Relaxed point defects in Hf8Sn8Ni9 (F-43m)

Each is one defect in a periodic cell, named by the atoms that it adds and removes. Nearby atoms may have rearranged, and its site needn't be the most stable one. Unless it was free, the lattice is the bulk crystal's, which may come from another functional.

One interstitial O atom (Hf8Ni9OSn8), relaxed in r2SCAN with the lattice free:
26
Lattice="0.0747 -6.1443 -6.1843 -6.1377 -6.0735 0.0033 0.0044 6.0723 -6.1117" pbc="T T T"
Hf -4.523 -4.607 -10.732
Hf -1.52 -1.542 -10.727
Ni -3.025 -3.089 -9.236
Ni 0.05 -0.035 -9.208
O -2.807 -6.374 -7.899
Hf -4.48 -7.575 -7.764
Hf -1.579 -4.711 -7.791
Sn -1.441 -1.606 -7.708
Hf -4.456 -1.476 -7.739
Hf -1.579 1.427 -7.7
Sn -4.731 -4.431 -7.649
Ni -6.079 -9.191 -6.173
Ni -3.048 0.001 -6.146
Ni -0.042 3.131 -6.093
Ni -3.151 -6.008 -5.999
Sn -4.584 -7.635 -4.672
Sn -1.491 -4.585 -4.66
Hf -1.494 -1.546 -4.721
Hf -4.602 -4.544 -4.594
Sn -4.577 -1.51 -4.587
Sn -1.535 1.542 -4.626
Ni -6.079 -6.094 -3.143
Ni -3.031 -3.087 -3.125
Sn -1.303 -1.732 -1.787
Sn -4.622 -4.498 -1.555
Ni -0.001 -0.138 -0.146
